Relaxed crystal structures

PaPt3 (P63/mmc), relaxed in r2SCAN:
{"group": "P6_3/mmc", "cell": {"a": 5.716, "c": 5.084}, "sites": [["Pa", "2c", "1/3", "2/3", 0.25], ["Pt", "6h", 0.8347, 0.6694, 0.25]]}

ThHg3 (P63/mmc), relaxed in r2SCAN:
{"group": "P6_3/mmc", "cell": {"a": 6.799, "c": 4.971}, "sites": [["Th", "2c", "1/3", "2/3", 0.25], ["Hg", "6h", 0.8386, 0.6772, 0.25]]}

ThHg3 (P63/mmc), relaxed in PBEsol:
{"group": "P6_3/mmc", "cell": {"a": 6.705, "c": 4.923}, "sites": [["Th", "2c", "1/3", "2/3", 0.25], ["Hg", "6h", 0.8386, 0.6772, 0.25]]}

Ra3Pb (P63/mmc), relaxed in PBE:
{"group": "P6_3/mmc", "cell": {"a": 8.437, "c": 6.614}, "sites": [["Pb", "2c", "1/3", "2/3", 0.25], ["Ra", "6h", 0.8235, 0.647, 0.25]]}

Na3Ra (P63/mmc), relaxed in r2SCAN:
{"group": "P6_3/mmc", "cell": {"a": 8.502, "c": 6.291}, "sites": [["Ra", "2c", "1/3", "2/3", 0.25], ["Na", "6h", 0.8553, 0.7106, 0.25]]}
